Relaxed point defects in Al2BiSe4 (P4/nnc)

Each is one defect in a periodic cell, named by the atoms that it adds and removes. Nearby atoms may have rearranged, and its site needn't be the most stable one. Unless it was free, the lattice is the bulk crystal's, which may come from another functional.

One Bi vacancy (Al16Bi7Se32, charge -5), loosely relaxed in r2SCAN+rVV10:
55
Lattice="7.7935 7.7935 0 -7.7935 7.7935 0 0 0 12.4423" pbc="T T T"
Al -3.981 7.839 0.1
Se 5.213 6.46 1.416
Se -1.323 2.658 1.536
Se 1.282 5.219 1.544
Se 2.698 9.092 1.487
Se -1.258 10.6 1.506
Se -2.614 6.538 1.588
Bi 0.018 7.908 1.573
Se -5.143 9.201 1.636
Se 1.896 12.61 1.85
Al 4.019 7.783 2.993
Al -0.067 3.915 3.059
Al -3.948 7.838 3.113
Al 0.183 11.661 3.086
Se 2.658 6.524 4.542
Bi -3.847 11.637 4.534
Bi 3.757 11.71 4.481
Se 5.215 9.094 4.612
Se -1.172 12.957 4.629
Se 1.242 2.644 4.657
Se -1.296 5.241 4.666
Se -5.233 6.593 4.746
Se -2.552 9.003 4.701
Se 1.237 10.217 4.718
Al 3.888 7.808 6.137
Al 0 3.957 6.217
Al 0.001 11.616 6.216
Al -3.889 7.808 6.295
Se 5.236 6.596 7.685
Se 2.554 9.006 7.731
Se -1.236 10.219 7.716
Se -1.244 2.647 7.778
Se 1.295 5.244 7.765
Se -5.214 9.095 7.82
Se 1.172 12.96 7.801
Se -2.656 6.525 7.89
Bi 3.847 11.641 7.895
Bi -3.753 11.713 7.956
Al 3.951 7.839 9.317
Al -0.184 11.667 9.348
Al 0.068 3.919 9.373
Al -4.016 7.787 9.437
Se -1.9 12.614 10.58
Se 2.614 6.538 10.841
Se 5.142 9.204 10.797
Se 1.324 2.66 10.894
Se -1.28 5.221 10.89
Bi -0.015 7.909 10.857
Se -2.696 9.094 10.944
Se 1.263 10.601 10.92
Se -5.208 6.461 11.013
Al 3.984 7.836 12.331
Al 0.001 3.862 12.437
Al 0.011 12.094 12.441
Bi 0.002 14.854 12.424

One Bi vacancy (Al16Bi7Se32, charge -4, atomic moments summing to 0.7 μB), loosely relaxed in r2SCAN+rVV10:
55
Lattice="7.7935 7.7935 0 -7.7935 7.7935 0 0 0 12.4423" pbc="T T T"
Al 0.012 12.049 0.001
Al -3.97 7.83 0.09
Se 5.208 6.45 1.426
Se -1.32 2.654 1.549
Se 1.29 5.213 1.537
Se 2.694 9.094 1.496
Se -1.264 10.585 1.516
Se -2.617 6.52 1.589
Bi 0.005 7.883 1.573
Se -5.172 9.162 1.618
Se 1.864 12.601 1.821
Al 4.023 7.792 2.999
Al -0.059 3.918 3.058
Al -3.958 7.83 3.105
Al 0.176 11.657 3.093
Bi 3.791 11.738 4.544
Se 2.656 6.537 4.557
Se 5.226 9.101 4.617
Bi -3.843 11.664 4.611
Se -1.172 12.976 4.631
Se 1.254 2.649 4.663
Se -1.28 5.259 4.669
Se -5.243 6.591 4.747
Se -2.563 9.018 4.687
Se 1.255 10.241 4.734
Al 3.896 7.822 6.145
Al 0.001 3.958 6.216
Al 0.001 11.636 6.217
Al -3.895 7.822 6.286
Se 5.245 6.593 7.685
Se 2.563 9.018 7.745
Se -1.254 10.243 7.702
Se -1.254 2.649 7.769
Se 1.281 5.26 7.762
Se -5.224 9.102 7.814
Bi 3.845 11.663 7.82
Se 1.174 12.978 7.802
Se -2.654 6.538 7.873
Bi -3.789 11.741 7.892
Al 3.958 7.831 9.326
Al -0.174 11.661 9.341
Al 0.06 3.919 9.373
Al -4.019 7.796 9.43
Se -1.861 12.606 10.614
Se 2.618 6.52 10.842
Se 5.167 9.168 10.813
Se 1.321 2.655 10.881
Se -1.289 5.214 10.894
Bi -0.003 7.884 10.861
Se -2.693 9.095 10.938
Se 1.268 10.585 10.913
Se -5.201 6.448 11.001
Al 3.97 7.83 12.342
Al 0 3.848 12.437
Bi 0 14.834 12.414

One Al vacancy (Al15Bi8Se32, charge +1), loosely relaxed in r2SCAN+rVV10:
55
Lattice="7.7935 7.7935 0 -7.7935 7.7935 0 0 0 12.4423" pbc="T T T"
Al -4.113 7.646 0.063
Al 0.108 11.665 0.09
Se -5.9 8.823 1.187
Se -2.619 6.435 1.425
Se 1.5 5.086 1.482
Se 2.635 9.115 1.538
Se -1.279 2.645 1.578
Se 5.35 6.641 1.613
Bi 0.082 7.781 1.637
Se -1.225 10.381 1.628
Se 1.313 13.018 1.728
Bi -0.362 0.37 3.013
Al 0.101 4.007 3.063
Bi -3.818 4.731 3.089
Al 3.83 7.782 3.136
Al 0.088 11.601 3.232
Se -1.266 5.301 4.533
Se 1.173 2.496 4.609
Se 5.144 9.162 4.61
Se 2.584 6.523 4.674
Se -2.378 9.065 4.684
Bi -3.718 11.452 4.665
Se -1.265 12.937 4.737
Se 1.426 10.418 4.814
Se -5.075 6.271 4.935
Al -0.174 3.828 6.147
Al -3.643 7.812 6.171
Al 3.895 7.777 6.226
Al -0.067 11.541 6.312
Bi 3.515 11.938 6.875
Se 1.183 5.172 7.617
Se -1.521 2.65 7.683
Se -5.148 8.972 7.675
Bi 3.847 3.868 7.805
Se 5.231 6.523 7.773
Se 2.643 9.125 7.785
Se 1.151 13.015 7.835
Se -2.619 6.358 7.852
Se -1.286 10.318 7.954
Al -0.154 3.908 9.17
Al -3.923 7.749 9.338
Al 3.994 7.876 9.33
Al -0.005 11.654 9.481
Se 1.326 2.603 10.604
Se -5.238 6.343 10.809
Se -1.246 5.101 10.941
Se 2.72 6.525 10.9
Bi 0.032 7.768 10.927
Se 5.277 9.172 10.887
Se -2.754 9.003 11.034
Se 1.398 10.403 10.96
Se -1.222 12.992 11.041
Bi -7.519 7.903 11.45
Al 0.201 3.817 12.362
Al 4.01 7.879 12.417

One Al vacancy (Al15Bi8Se32, charge +3), loosely relaxed in r2SCAN+rVV10:
55
Lattice="7.7935 7.7935 0 -7.7935 7.7935 0 0 0 12.4423" pbc="T T T"
Se -3.652 7.416 0.595
Se -5.394 8.86 1.424
Se 1.462 5.059 1.536
Bi 0.241 7.79 1.519
Se 2.654 9.121 1.498
Se -1.27 10.353 1.511
Se -1.088 2.388 1.569
Se 5.2 6.464 1.581
Se 1.216 13.05 1.585
Bi -0.248 15.21 2.826
Al 0.073 3.855 3.089
Al 3.836 7.762 3.121
Al 0.032 11.559 3.088
Al -3.929 8.069 3.159
Bi -3.839 3.897 4.606
Bi 3.804 3.964 4.63
Se -1.226 5.236 4.563
Se -5.093 6.575 4.611
Se 5.253 9.009 4.613
Se 1.295 10.287 4.645
Se -1.22 12.983 4.608
Se 1.293 2.552 4.71
Se 2.496 6.575 4.684
Se -2.493 9.14 4.656
Al -0.017 3.956 6.222
Al 3.907 7.783 6.232
Al 0.062 11.613 6.212
Al -3.801 7.851 6.273
Se 1.268 13.059 7.623
Se -1.267 2.577 7.716
Se 5.308 6.551 7.707
Bi -3.892 3.925 7.781
Bi 3.908 3.966 7.785
Se 1.228 5.261 7.794
Se -5.165 9.109 7.773
Se 2.602 9.056 7.776
Se -1.256 10.396 7.808
Se -2.546 6.57 7.862
Al -0.029 3.867 9.312
Al 4.006 7.81 9.28
Al 0.044 11.82 9.29
Al -4.015 7.753 9.395
Se -5.538 6.384 10.58
Se 1.39 2.53 10.776
Se 5.297 9.14 10.811
Se 2.74 6.479 10.883
Bi 0.153 7.74 10.851
Se 1.313 10.497 10.875
Se -1.348 13.046 10.86
Se -1.241 5.105 11.012
Se -2.747 8.797 11.276
Bi -7.609 7.787 11.41
Al 0.158 3.773 12.427
Al 4.032 7.868 12.357
Al -0.075 11.725 12.389

One Al vacancy (Al15Bi8Se32, charge -3), relaxed in r2SCAN+rVV10:
55
Lattice="7.7935 7.7935 0 -7.7935 7.7935 0 0 0 12.4423" pbc="T T T"
Al 3.9 7.794 0.046
Al 0.003 11.687 0.053
Al -3.889 7.79 0.151
Se -1.31 2.629 1.525
Se 1.319 5.163 1.523
Se -2.59 6.346 1.458
Se -5.179 9.22 1.481
Se 5.149 6.46 1.558
Bi -0.226 7.688 1.577
Bi -7.555 7.897 1.587
Se 2.649 9.127 1.556
Se -1.364 10.46 1.581
Se 1.368 12.917 1.581
Al -0.001 3.903 3.089
Al 3.899 7.794 3.104
Al -0.002 11.694 3.134
Se 1.225 2.529 4.637
Bi -4.002 4.135 4.64
Se -1.225 5.275 4.639
Bi -3.795 11.466 4.635
Se -5.321 6.505 4.733
Se 2.566 6.549 4.655
Se -2.475 9.097 4.736
Se 5.225 9.052 4.652
Se 1.264 10.376 4.695
Se -1.264 13.014 4.695
Al -3.9 7.8 6.071
Al -0.002 3.899 6.162
Al 3.896 7.801 6.17
Al 0 11.695 6.243
Se -1.265 2.579 7.72
Se 1.271 5.219 7.713
Se -2.588 6.556 7.744
Bi -3.897 3.947 7.793
Se 5.213 6.544 7.765
Se -5.206 9.04 7.751
Se 2.583 9.051 7.774
Se -1.232 10.367 7.826
Bi -3.89 11.649 7.797
Se 1.236 13.024 7.824
Al 0.007 3.899 9.267
Al -3.896 7.793 9.335
Al 3.899 7.791 9.334
Al 0.003 11.696 9.383
Se 1.33 2.661 10.83
Se -1.324 5.13 10.826
Se -5.133 6.48 10.919
Se 2.647 6.472 10.896
Bi -7.744 7.795 10.865
Bi -0.044 7.788 10.854
Se -2.654 9.107 10.916
Se 5.153 9.111 10.893
Se 1.318 10.421 10.934
Se -1.314 12.96 10.94
Al 0.002 3.896 12.413

One Al vacancy (Al15Bi8Se32, charge +2, atomic moments summing to 0.6 μB), loosely relaxed in r2SCAN+rVV10:
55
Lattice="7.7935 7.7935 0 -7.7935 7.7935 0 0 0 12.4423" pbc="T T T"
Se -3.607 7.302 0.914
Se -5.408 8.808 1.439
Se -1.066 2.39 1.549
Se 1.423 5.096 1.52
Bi 0.161 7.806 1.46
Se 2.634 9.072 1.484
Se -1.318 10.37 1.503
Se 5.264 6.502 1.587
Se 1.257 12.972 1.617
Bi -0.051 15.221 2.734
Al 0.048 3.877 3.072
Al 3.862 7.754 3.112
Al -0.006 11.536 3.106
Al -3.921 7.879 3.206
Se -1.283 5.234 4.545
Bi 3.816 3.935 4.632
Se 5.221 9.04 4.629
Bi 3.893 11.653 4.644
Se -1.228 12.972 4.626
Se 1.258 2.58 4.705
Se -5.221 6.555 4.683
Se 2.523 6.554 4.674
Se -2.547 9.081 4.667
Se 1.252 10.254 4.672
Al -0.045 3.979 6.208
Al 3.895 7.787 6.238
Al 0.033 11.621 6.224
Al -3.87 7.843 6.275
Se -1.272 2.592 7.719
Se 5.302 6.549 7.703
Se 1.256 13.035 7.669
Bi 3.889 3.958 7.8
Se 1.213 5.287 7.772
Se -2.564 6.542 7.787
Se 2.595 9.038 7.798
Se -5.193 9.107 7.782
Se -1.274 10.388 7.814
Bi 3.882 11.7 7.78
Al -0.044 3.909 9.306
Al 4.008 7.787 9.311
Al 0.024 11.786 9.313
Al -3.893 7.824 9.37
Se -5.36 6.441 10.634
Se 1.411 2.613 10.769
Bi 0.041 7.814 10.755
Se 5.307 9.128 10.818
Se 2.766 6.446 10.881
Se -2.568 9.053 10.944
Se 1.32 10.492 10.89
Se -1.279 13.091 10.869
Se -1.296 5.127 10.986
Bi -7.472 7.82 11.429
Al 4.048 7.818 12.34
Al 0.123 3.813 12.412
Al -0.078 11.724 12.403

One Al vacancy (Al15Bi8Se32, charge +4, atomic moments summing to 0.6 μB), loosely relaxed in r2SCAN+rVV10:
55
Lattice="7.7935 7.7935 0 -7.7935 7.7935 0 0 0 12.4423" pbc="T T T"
Se -3.524 7.595 0.304
Se -5.154 9.004 1.307
Se -1.157 2.387 1.517
Se 1.435 5.055 1.464
Bi 0.116 7.784 1.474
Se 2.559 9.085 1.495
Se -1.27 10.399 1.534
Se 5.086 6.406 1.619
Se 1.163 13.196 1.593
Bi 7.249 7.551 2.88
Al 0.1 3.814 2.998
Al 3.69 7.727 3.13
Al 0.047 11.64 3.092
Al -4.627 8.492 3.573
Se 1.377 2.415 4.526
Bi -3.836 4.003 4.574
Se -1.11 5.13 4.58
Se 5.159 9.009 4.565
Se -2.595 9.08 4.591
Bi 3.972 4.004 4.675
Se 2.45 6.527 4.741
Se 1.336 10.38 4.655
Se -1.198 13.001 4.696
Se -5.276 6.564 4.784
Al 0.046 3.8 6.209
Al 3.891 7.743 6.246
Al -3.775 7.803 6.289
Al 0.134 11.658 6.288
Se -1.226 2.446 7.678
Se 5.324 6.53 7.709
Se -5.168 9.084 7.74
Bi -3.812 3.888 7.757
Se 1.279 5.133 7.752
Se -2.476 6.547 7.827
Se 2.638 9.057 7.798
Se -1.179 10.364 7.828
Bi -3.823 11.711 7.83
Se 1.349 13.066 7.776
Al -0.021 3.785 9.272
Al -3.954 7.762 9.305
Al 4.037 7.781 9.294
Al 0.097 11.752 9.342
Se -5.317 6.373 10.721
Se 1.358 2.441 10.762
Bi 0.161 7.762 10.777
Se -1.235 5.076 10.922
Se 2.73 6.45 10.858
Se 5.347 9.059 10.875
Se 1.36 10.48 10.94
Se -1.256 13.087 10.856
Se -2.695 8.989 11.019
Bi -7.609 7.745 11.572
Al 0.142 3.76 12.363
Al 3.964 7.832 12.374
Al -0.028 11.749 12.437

One Se vacancy (Al16Bi8Se31, charge +2), relaxed in r2SCAN+rVV10:
55
Lattice="7.7935 7.7935 0 -7.7935 7.7935 0 0 0 12.4423" pbc="T T T"
Al -0.042 3.934 0.034
Al -0.035 11.709 0.009
Se 1.379 5.141 1.535
Se 5.208 6.532 1.541
Bi 0.134 7.859 1.509
Se 2.699 9.202 1.548
Se -1.353 10.407 1.536
Se -1.388 2.676 1.557
Se -2.455 6.249 1.567
Bi 7.661 7.775 1.585
Se 1.278 12.98 1.561
Al -0.049 3.979 3.072
Al 3.904 7.852 3.139
Al -0.044 11.683 3.101
Al -3.056 7.121 3.649
Bi 3.843 3.951 4.631
Se -1.342 5.321 4.621
Se -5.141 6.583 4.603
Se 1.156 2.668 4.672
Se 2.564 6.551 4.653
Se 5.231 9.075 4.698
Se 1.179 10.317 4.682
Bi 3.733 11.601 4.694
Se -1.293 13.028 4.655
Se -2.45 9.075 4.787
Al 3.886 7.811 6.238
Al -0.079 11.681 6.226
Al -0.052 4.008 6.253
Al -3.954 7.885 6.269
Se -1.331 2.646 7.746
Se 1.174 13.077 7.714
Bi 3.869 3.964 7.814
Se 1.186 5.329 7.801
Se -2.631 6.561 7.764
Se 5.246 6.558 7.763
Se 2.529 9.044 7.784
Se -5.324 9.112 7.781
Se -1.315 10.382 7.823
Bi 3.783 11.75 7.827
Al -0.061 3.928 9.295
Al -4 7.813 9.285
Al 3.902 7.805 9.31
Al -0.04 11.761 9.318
Se -5.18 6.295 10.765
Bi 0.119 7.943 10.787
Se 1.243 2.696 10.893
Se -1.35 5.26 10.929
Se 2.673 6.488 10.907
Bi 7.713 7.809 10.876
Se 5.178 9.173 10.851
Se 1.35 10.521 10.871
Se -1.389 12.959 10.906
Se -2.688 8.976 10.968
Al -3.225 6.882 11.901
Al 3.911 7.872 12.406

One Se vacancy (Al16Bi8Se31, charge -2), relaxed in r2SCAN+rVV10:
55
Lattice="7.7935 7.7935 0 -7.7935 7.7935 0 0 0 12.4423" pbc="T T T"
Al 0.046 3.871 0.017
Al 3.94 7.744 0.045
Bi -6.658 7.94 1.504
Se 1.492 12.845 1.539
Se -1.088 2.494 1.566
Se 1.319 5.222 1.557
Se 5.19 6.457 1.57
Se -2.761 6.589 1.595
Bi -0.092 7.825 1.618
Se 2.635 9.099 1.554
Se -1.347 10.52 1.552
Al 0.012 3.915 3.096
Al 3.938 7.754 3.076
Al -4.231 7.908 3.093
Al 0.02 11.744 3.105
Se -2.669 9.094 4.607
Se 1.231 10.33 4.635
Se 1.287 2.629 4.693
Bi -3.889 3.893 4.67
Bi 3.894 3.961 4.658
Se -1.265 5.241 4.655
Se 2.533 6.589 4.679
Se 5.262 9.006 4.666
Se -1.219 13.051 4.685
Se -5.19 6.43 4.815
Al -0.007 3.938 6.229
Al -3.85 7.795 6.226
Al 3.897 7.82 6.211
Al -0.028 11.627 6.198
Se 1.219 12.941 7.739
Se -1.235 2.578 7.781
Bi -3.862 3.915 7.818
Bi 3.865 3.9 7.81
Se 1.231 5.273 7.787
Se 5.179 6.542 7.787
Se -2.483 6.585 7.782
Se -5.219 9.035 7.754
Se 2.577 9.092 7.768
Se -1.313 10.319 7.757
Al -3.92 7.754 9.325
Al -0.048 11.664 9.314
Al 0.017 3.907 9.356
Al 3.869 7.824 9.356
Se -5.182 6.259 10.661
Bi -0.024 15.553 10.656
Se 1.374 2.659 10.867
Se -1.35 5.108 10.934
Se 2.577 6.517 10.896
Bi -0.132 7.803 10.924
Se 5.147 9.106 10.9
Se 1.257 10.399 10.89
Se -1.351 12.942 10.857
Se -2.843 9.071 11.016
Al -4.253 7.631 12.432
Al -0.002 11.755 12.429

One Se vacancy (Al16Bi8Se31, charge -4), loosely relaxed in r2SCAN+rVV10:
55
Lattice="7.7935 7.7935 0 -7.7935 7.7935 0 0 0 12.4423" pbc="T T T"
Al 3.958 7.695 0.042
Al 0.071 11.755 0.047
Al -0.143 3.811 0.058
Al -3.971 7.979 0.055
Se -2.681 6.517 1.522
Se 2.646 9.057 1.539
Se -1.316 10.441 1.518
Se -1.554 2.698 1.576
Se 1.203 5.15 1.567
Se 5.153 6.376 1.567
Bi -0.055 7.779 1.583
Se 1.345 12.971 1.597
Bi -5.392 9.544 1.664
Al -0.167 3.842 3.072
Al 3.902 7.672 3.052
Al -3.995 7.822 3.083
Al 0.03 11.709 3.056
Bi -4.004 11.448 4.363
Se 2.529 6.451 4.618
Bi 3.843 11.638 4.629
Se -1.339 12.898 4.646
Se 1.081 2.57 4.732
Se -1.344 5.25 4.669
Se -5.23 6.456 4.703
Se -2.54 8.953 4.72
Se 5.162 8.967 4.674
Se 1.213 10.302 4.654
Al -0.097 3.965 6.248
Al -3.915 7.722 6.231
Al 3.83 7.692 6.187
Al -0.064 11.624 6.193
Se 5.164 6.471 7.749
Bi -3.944 11.596 7.747
Se 1.192 12.97 7.741
Se -1.315 2.591 7.785
Se 1.209 5.245 7.778
Se -2.593 6.467 7.784
Se -5.249 8.967 7.776
Se 2.528 8.971 7.764
Se -1.278 10.313 7.786
Bi 3.822 11.635 7.782
Al -0.054 3.925 9.346
Al 3.883 7.728 9.347
Al -3.905 7.741 9.361
Al -0.044 11.671 9.352
Se -2.602 9.121 10.817
Se 1.242 2.683 10.88
Se -1.39 5.165 10.904
Se 2.639 6.402 10.91
Se -5.119 6.479 10.934
Bi -7.768 7.784 10.877
Bi -0.008 7.766 10.879
Se 5.116 9.055 10.873
Se 1.328 10.423 10.886
Se -1.307 12.924 10.903

One Se vacancy (Al16Bi8Se31, charge +1, atomic moments summing to 0.6 μB), relaxed in r2SCAN+rVV10:
55
Lattice="7.7935 7.7935 0 -7.7935 7.7935 0 0 0 12.4423" pbc="T T T"
Al -0.025 3.933 0.037
Al 3.943 7.75 0.036
Al -0.024 11.733 0.024
Se -1.33 2.632 1.546
Se 1.373 5.157 1.543
Bi 0.154 7.877 1.523
Se 2.693 9.18 1.539
Se -1.355 10.416 1.531
Se -2.48 6.232 1.562
Se 5.119 6.418 1.595
Bi -7.487 7.934 1.555
Se 1.351 12.933 1.567
Al -0.058 3.977 3.057
Al 3.903 7.772 3.098
Al -0.047 11.709 3.085
Al -3.103 7.124 3.624
Bi 3.818 4.002 4.615
Se -1.377 5.306 4.603
Se -5.164 6.575 4.612
Se 1.148 2.686 4.68
Se 2.522 6.564 4.684
Se 5.188 9.064 4.683
Se 1.145 10.31 4.68
Bi 3.712 11.567 4.676
Se -1.297 13.038 4.655
Se -2.487 9.078 4.755
Al -0.079 4.022 6.243
Al 3.863 7.823 6.245
Al -0.106 11.677 6.222
Al -3.971 7.892 6.253
Se -2.625 6.57 7.735
Se 1.156 13.066 7.708
Se -1.342 2.66 7.751
Bi 3.842 3.987 7.8
Se 1.158 5.353 7.783
Se 5.226 6.564 7.766
Se -5.328 9.109 7.781
Se 2.536 9.059 7.814
Se -1.344 10.394 7.829
Bi 3.773 11.758 7.817
Al -0.075 3.957 9.293
Al -3.99 7.807 9.273
Al 3.912 7.813 9.346
Al -0.06 11.769 9.329
Se -5.157 6.255 10.718
Bi 0.127 7.94 10.8
Bi -0.021 0.045 10.919
Se 1.261 2.744 10.86
Se -1.355 5.265 10.942
Se 2.65 6.478 10.892
Se 5.18 9.122 10.917
Se 1.337 10.523 10.869
Se -1.367 12.987 10.925
Se -2.707 8.974 10.968
Al -3.248 6.882 11.905

One Se vacancy (Al16Bi8Se31, charge -1, atomic moments summing to 0.6 μB), loosely relaxed in r2SCAN+rVV10:
55
Lattice="7.7935 7.7935 0 -7.7935 7.7935 0 0 0 12.4423" pbc="T T T"
Al 0.037 3.886 0.013
Al -4.232 7.64 0.005
Al 3.935 7.734 0.046
Bi -6.759 7.905 1.526
Se 1.487 12.835 1.539
Se -1.099 2.499 1.558
Se 1.323 5.222 1.553
Se -2.751 6.54 1.567
Se 5.188 6.457 1.577
Bi -0.047 7.836 1.615
Se 2.631 9.103 1.551
Se -1.345 10.509 1.561
Al 0.01 3.919 3.091
Al -4.18 7.761 3.08
Al 3.938 7.761 3.079
Al 0.014 11.74 3.116
Se -2.738 9.075 4.541
Bi 3.882 3.993 4.644
Se 1.292 2.622 4.67
Se -1.271 5.234 4.651
Se 2.537 6.599 4.687
Se 5.26 9.025 4.667
Se 1.224 10.332 4.654
Bi 3.907 11.652 4.654
Se -1.221 13.063 4.685
Se -5.242 6.424 4.796
Al -0.002 3.929 6.214
Al -3.895 7.806 6.209
Al 3.902 7.831 6.224
Al -0.024 11.655 6.209
Se -1.233 2.582 7.774
Bi -3.867 3.92 7.812
Bi 3.864 3.911 7.804
Se 1.233 5.273 7.77
Se 5.193 6.544 7.787
Se -2.507 6.599 7.752
Se -5.239 9.044 7.762
Se 2.587 9.098 7.785
Se -1.305 10.336 7.761
Se 1.23 12.971 7.754
Al 0.015 3.918 9.343
Al -3.914 7.77 9.32
Al -0.035 11.672 9.32
Al 3.883 7.819 9.361
Se -5.155 6.263 10.692
Bi -7.757 7.77 10.747
Se 1.378 2.671 10.869
Se -1.349 5.118 10.921
Se 2.577 6.516 10.893
Bi -0.119 7.808 10.925
Se 5.171 9.096 10.916
Se 1.272 10.404 10.887
Se -1.334 12.959 10.877
Se -2.85 9.085 11.023
Al -0.001 11.728 12.435

One Se vacancy (Al16Bi8Se31, charge -3, atomic moments summing to 0.6 μB), loosely relaxed in r2SCAN+rVV10:
55
Lattice="7.7935 7.7935 0 -7.7935 7.7935 0 0 0 12.4423" pbc="T T T"
Al -0.129 3.857 0.045
Al 3.963 7.697 0.061
Al 0.038 11.716 0.066
Se -2.672 6.486 1.533
Se 2.639 9.057 1.549
Bi -5.706 9.185 1.465
Se -1.382 10.439 1.537
Se -1.535 2.729 1.56
Se 1.239 5.155 1.558
Se 5.174 6.396 1.592
Bi -0.059 7.774 1.586
Se 1.346 12.903 1.608
Al -4.084 7.783 3.036
Al -0.148 3.869 3.064
Al 3.914 7.694 3.067
Al -0.001 11.677 3.07
Se -2.645 8.998 4.642
Bi -3.975 11.605 4.552
Bi 3.835 11.64 4.619
Se 1.134 2.588 4.694
Se -1.345 5.246 4.66
Se -5.259 6.434 4.71
Se 2.523 6.504 4.661
Se 5.188 8.985 4.676
Se 1.193 10.29 4.676
Se -1.319 12.938 4.667
Al -0.086 3.944 6.215
Al -3.929 7.729 6.197
Al 3.856 7.743 6.211
Al -0.06 11.632 6.21
Se -2.561 6.5 7.736
Se -1.308 2.578 7.766
Bi 3.832 3.844 7.752
Se 1.194 5.258 7.752
Se 5.185 6.477 7.76
Se -5.251 8.979 7.768
Se 2.569 9.002 7.808
Se -1.305 10.338 7.797
Bi 3.848 11.664 7.779
Se 1.196 12.973 7.752
Al -0.075 3.938 9.317
Al -3.883 7.736 9.32
Al 3.925 7.746 9.377
Al -0.038 11.685 9.367
Se 1.276 2.738 10.849
Se -5.074 6.364 10.841
Se -2.619 9.102 10.824
Se -1.399 5.166 10.886
Se 2.654 6.417 10.911
Bi -0.002 7.769 10.871
Se 5.179 9.045 10.918
Se 1.308 10.411 10.898
Se -1.278 12.967 10.928
Bi -7.627 7.809 11.066
Al -3.955 7.851 12.439

One interstitial Bi atom (Al16Bi9Se32, charge +1, atomic moments summing to 1.4 μB), relaxed in r2SCAN+rVV10:
57
Lattice="7.7935 7.7935 0 -7.7935 7.7935 0 0 0 12.4423" pbc="T T T"
Bi -3.891 11.661 1.268
Se -1.42 2.593 1.56
Se 1.161 5.126 1.553
Se -2.629 6.423 1.551
Se 5.106 6.519 1.555
Bi -0.004 7.781 1.58
Bi 7.783 7.791 1.567
Se -5.124 9.048 1.556
Se 2.616 9.149 1.551
Se -1.136 10.463 1.56
Se 1.427 13.003 1.561
Al -0.111 3.829 3.152
Al -3.824 7.747 3.153
Al 3.821 7.831 3.151
Al 0.118 11.775 3.158
Se 1.25 2.543 4.648
Bi 3.895 3.901 4.606
Bi -3.895 3.902 4.682
Se -1.258 5.229 4.706
Se 2.526 6.529 4.673
Se -5.213 6.557 4.691
Se 5.214 9.036 4.677
Se -2.527 9.066 4.661
Se 1.264 10.369 4.707
Se -1.25 13.05 4.655
Al 0.021 3.883 6.233
Al -3.879 7.828 6.236
Al 3.887 7.773 6.234
Al -0.019 11.707 6.237
Se -1.247 2.55 7.773
Bi -3.893 3.902 7.829
Se 1.262 5.234 7.78
Se 5.237 6.532 7.785
Se -2.552 6.558 7.776
Se 2.561 9.043 7.777
Se -5.23 9.068 7.787
Se -1.258 10.356 7.787
Se 1.248 13.043 7.774
Bi 3.901 3.904 7.947
Al -0.011 3.908 9.319
Al -3.897 7.801 9.327
Al 3.895 7.787 9.327
Al 0.018 11.685 9.323
Se 1.296 2.654 10.918
Se -1.384 5.162 10.855
Se -5.148 6.445 10.873
Se 2.639 6.444 10.899
Bi -0.002 7.791 10.857
Bi 7.787 7.792 10.863
Se -2.64 9.135 10.91
Se 5.141 9.139 10.88
Se 1.39 10.421 10.85
Se -1.291 12.929 10.927
Al -0.147 3.85 12.412
Al -3.852 7.726 12.408
Al 3.844 7.848 12.409
Al 0.164 11.735 12.415

One interstitial Bi atom (Al16Bi9Se32, charge +3), relaxed in r2SCAN+rVV10:
57
Lattice="7.7935 7.7935 0 -7.7935 7.7935 0 0 0 12.4423" pbc="T T T"
Se -2.585 6.365 1.548
Se 2.615 9.172 1.542
Bi -3.88 11.661 1.472
Se 1.41 12.958 1.545
Se -1.397 2.581 1.551
Se 1.222 5.088 1.56
Se 5.129 6.561 1.562
Bi 0.017 7.761 1.557
Se -5.099 8.979 1.563
Se -1.206 10.448 1.579
Bi 0.012 15.565 1.564
Al -0.08 3.771 3.176
Al -3.773 7.681 3.175
Al 3.799 7.857 3.17
Al 0.097 11.787 3.183
Se 1.298 2.442 4.605
Se 2.474 6.479 4.605
Se -2.463 9.064 4.613
Bi -3.889 11.67 4.62
Se -1.279 13.112 4.614
Se -5.168 6.562 4.743
Se 5.176 8.985 4.747
Bi 3.902 11.67 4.723
Se -1.2 5.154 4.754
Se 1.219 10.4 4.755
Al 0.089 3.744 6.228
Al 3.778 7.692 6.228
Al -3.779 7.858 6.229
Al -0.073 11.801 6.233
Se -1.237 2.493 7.781
Se 1.423 5.067 7.786
Se 5.094 6.345 7.785
Se -2.523 6.528 7.78
Se 2.529 9.01 7.791
Se -5.096 9.183 7.8
Se -1.405 10.475 7.786
Bi 3.903 11.668 7.842
Se 1.25 13.055 7.789
Bi -3.889 11.659 8.767
Al -0.001 3.848 9.31
Al -3.877 7.75 9.319
Al 3.887 7.773 9.315
Al 0.018 11.691 9.313
Se -1.34 5.123 10.849
Bi 0.011 7.761 10.816
Se 5.164 9.115 10.847
Se 1.352 10.405 10.847
Bi 0.01 15.556 10.833
Se 1.342 2.602 10.914
Se -5.141 6.408 10.862
Se 2.649 6.426 10.919
Se -2.626 9.099 10.914
Se -1.331 12.923 10.921
Al -0.103 3.814 12.404
Al -3.83 7.654 12.406
Al 3.857 7.879 12.402
Al 0.115 11.709 12.408
